Relaxed surfaces of La2TiO5 (Cmc21)

Miller indices refer to the conventional cell with roughly a = 16.0 Å, b = 5.8 Å, c = 5.7 Å. A slab's termination, or an adsorbate's site, needn't be the most stable one. Unless it was free, the lattice is the bulk crystal's, which may come from another functional.

A (310) slab (12 La, 30 O and 6 Ti atoms), relaxed in r2SCAN with the first 18 atoms held:
48
Lattice="5.589 0 0 0 11.6266 0 0 0 28.0767" pbc="T T F"
O 3.85 1.683 11.667
O 1.055 9.944 12.563
O 2.758 7.007 12.952
O 5.553 7.01 12.955
La 4.179 5.111 13.133
La 4.179 8.912 13.218
Ti 4.284 1.384 13.34
O 0.555 1.72 13.638
O 3.85 11.386 13.839
O 1.055 4.585 14.237
O 3.349 2.625 14.439
Ti 1.49 2.961 14.737
La 1.385 7.059 14.859
La 1.385 10.86 14.943
O 2.758 8.961 15.122
O 5.553 8.964 15.124
O 3.85 6.027 15.514
O 1.055 2.662 16.41
O 4.033 10.125 8.308
O 2.793 2.598 9.159
O 5.474 2.649 9.155
La 4.215 0.811 9.326
La 4.093 4.478 9.336
O 3.485 7.131 9.336
Ti 4.16 8.825 9.46
O 0.351 8.768 10.125
O 0.92 0.176 10.351
La 1.357 2.687 10.909
O 3.212 9.657 10.868
Ti 1.385 10.158 10.875
O 5.565 4.77 11.102
La 1.434 6.628 11.123
O 2.767 4.656 11.226
O 5.562 11.315 16.85
La 4.228 9.342 16.954
O 2.771 11.201 16.975
La 4.151 1.658 17.167
Ti 4.179 5.813 17.202
O 0.418 6.313 17.209
O 3.715 4.168 17.726
O 3.146 7.203 17.951
Ti 1.365 7.146 18.617
O 0.691 8.84 18.741
La 1.298 11.493 18.74
La 1.421 3.534 18.75
O 2.679 1.695 18.922
O 5.588 1.746 18.918
O 1.238 5.846 19.769

A (311) slab (32 La, 80 O and 16 Ti atoms), relaxed in r2SCAN with the first 50 atoms held:
128
Lattice="9.9534 0 0 -2.8936 15.8513 0 0 0 28.3157" pbc="T T F"
O 4.823 5.102 11.879
O 3.376 13.027 11.879
Ti -0.298 2.349 12.424
Ti -1.744 10.275 12.424
La 2.568 4.741 12.535
La 5.316 7.367 12.466
La 1.121 12.667 12.535
La 3.869 15.293 12.466
La 5.952 3.169 12.629
La 4.505 11.095 12.629
La 3.204 0.544 12.699
La 1.758 8.469 12.699
Ti 8.701 5.688 12.858
Ti 7.254 13.613 12.858
O 0.373 6.326 13.023
O -1.074 14.252 13.023
O 8.742 3.822 13.234
O 7.296 11.748 13.234
O 3.723 2.777 13.261
O 2.276 10.702 13.261
O 3.255 6.789 13.461
O 1.808 14.715 13.461
O 0.812 1.597 13.556
O -0.635 9.523 13.556
O 7.526 6.456 14.158
O 6.079 14.382 14.158
O 6.387 1.359 14.403
O 4.941 9.285 14.403
O 2.155 4.464 14.843
O 0.708 12.39 14.843
O 5.38 4.555 14.936
O 3.933 12.481 14.936
O 3.131 0.545 15.048
O 1.685 8.47 15.048
La 3.625 2.81 15.634
Ti 6.517 5.718 15.593
La 2.178 10.736 15.634
Ti 5.071 13.643 15.593
La 0.877 0.184 15.704
La -0.57 8.11 15.704
La 2.814 6.538 15.798
La 1.367 14.463 15.798
La 0.066 3.912 15.868
La -1.381 11.838 15.868
Ti 7.009 1.13 16.027
Ti 5.562 9.056 16.027
O 8.634 1.769 16.192
O 7.188 9.695 16.192
O 5.604 7.191 16.403
O 4.157 15.116 16.403
O 6.799 5.533 8.342
O 1.003 15.556 8.297
O 7.588 1.586 8.417
O 6.09 9.537 8.396
O 5.375 13.473 8.459
O 0.435 2.237 8.63
O -1.054 10.21 8.554
O -0.258 6.067 8.735
O -1.734 14.041 8.822
La 8.268 3.721 8.874
La 7.378 7.778 8.989
La 6.882 11.94 9.088
La 5.503 1.219 9.324
La 6.102 15.591 9.263
O 3.353 3.055 9.414
La 4.098 9.302 9.409
O 1.894 10.718 9.399
Ti -0.189 14.842 9.388
La 4.875 5.045 9.507
La 3.299 13.064 9.534
Ti 1.752 2.289 9.77
Ti 0.192 10.181 9.754
O 5.359 7.313 10.048
O 3.92 15.226 10.095
O 6.381 3.415 10.225
O 4.849 11.301 10.229
Ti 0.283 6.542 10.291
O 2.056 0.541 10.386
O 0.882 13.831 10.44
O 0.199 8.414 10.455
O 1.997 6.146 10.591
O 8.434 5.972 11.122
O 0.87 3.193 11.218
O -0.635 11.124 11.175
O 6.504 13.877 11.298
O 5.295 1.11 11.679
O 8.545 1.225 11.656
O 3.84 9.005 11.692
O 7.033 9.157 11.722
O 0.655 6.194 16.544
O -0.844 14.109 16.55
O 1.506 2.263 16.667
O 0.077 10.173 16.671
O 6.214 12.85 16.723
O 7.581 4.936 16.765
O 2.412 12.761 17.13
O 5.543 1.554 17.164
O 4.173 9.762 17.206
O 3.571 4.657 17.366
O -1.006 7.859 18.068
O 0.578 0.03 18.21
O -0.124 4.017 18.22
O -1.442 11.892 18.331
Ti 4.951 0.855 18.792
Ti 2.518 13.058 18.823
O 1.504 14.826 18.806
La 0.563 6.156 18.919
Ti 3.176 9.762 18.894
La -0.308 9.922 18.935
La -1.069 14.083 18.851
La 1.124 2.295 18.996
O 1.947 8.426 18.974
La 6.203 11.58 19.035
La 7.66 3.718 19.098
Ti 3.879 4.197 19.054
La 6.948 7.405 19.09
O 3.744 2.211 19.176
O 4.207 13.296 19.214
La 5.556 15.473 19.242
O 2.027 11.282 19.306
O 5.517 4.86 19.473
O 6.354 0.964 19.75
O 7.449 9.564 19.65
O 9.005 1.83 19.814
O 2.315 4.623 19.838
O 8.351 5.801 19.857
O 6.899 13.683 19.901
O 4.526 9.813 19.95

A (401) slab (16 La, 40 O and 8 Ti atoms), relaxed in r2SCAN with the first 24 atoms held:
64
Lattice="5.8028 0 0 2.9014 13.578 0 0 0 29.1335" pbc="T T F"
Ti 6.856 12.352 12.434
O 3.864 9.585 12.579
La 4.502 2.651 12.95
O 2.899 4.425 13.019
O 5.801 4.611 13.289
La 4.202 6.346 13.385
O 7.741 13.533 13.381
O 6.407 10.821 13.489
Ti 4.75 10.051 14.02
O 1.938 7.285 14.166
La 1.301 0.351 14.536
O 2.904 2.125 14.605
O 5.805 2.311 14.875
La 1.6 4.045 14.972
O 3.864 11.232 14.968
O 5.198 8.52 15.076
Ti 6.856 7.751 15.606
O 3.864 4.984 15.752
La 7.403 11.628 16.122
O 5.801 13.402 16.192
O 5.801 0.01 16.462
La 4.202 1.745 16.558
O 1.938 8.932 16.554
O 6.407 6.22 16.662
O 4.375 2.193 8.015
La 7.172 10.039 8.099
O 2.888 11.613 8.152
O 5.959 11.833 8.525
La 4.608 0.016 8.76
O 2.411 4.221 9.242
Ti 3.916 3.317 9.333
O 2.88 9.084 9.616
O 1 0.252 9.681
La 4.416 7.172 9.831
O 5.789 9.18 9.753
O 5.066 4.609 9.963
La 4.244 11.178 9.965
O 3.565 1.808 10.586
Ti 1.874 1.051 10.979
O 7.671 11.788 10.972
La 1.303 4.88 11.286
O 2.878 6.824 11.399
O 5.78 7.003 11.612
La 7.388 8.764 11.63
O 0.925 2.22 11.871
O 5.18 13.126 12.071
Ti 4.747 5.415 17.165
O 2.036 2.898 17.365
La 4.322 9.202 17.817
O 5.176 3.78 17.989
O 3.836 6.686 18.007
O 5.861 11.152 17.964
O 2.973 11.228 18.079
La 4.48 13.04 18.088
Ti 1 3.254 18.739
O 3.589 0.746 19.024
La 1.722 6.948 19.06
O 6.011 8.593 19.285
O 0.526 1.552 19.59
O 2.931 8.813 19.641
O 1.548 4.621 19.695
La 7.294 10.509 19.702
Ti 4.81 0.783 20.242
O 8.01 12.766 20.788
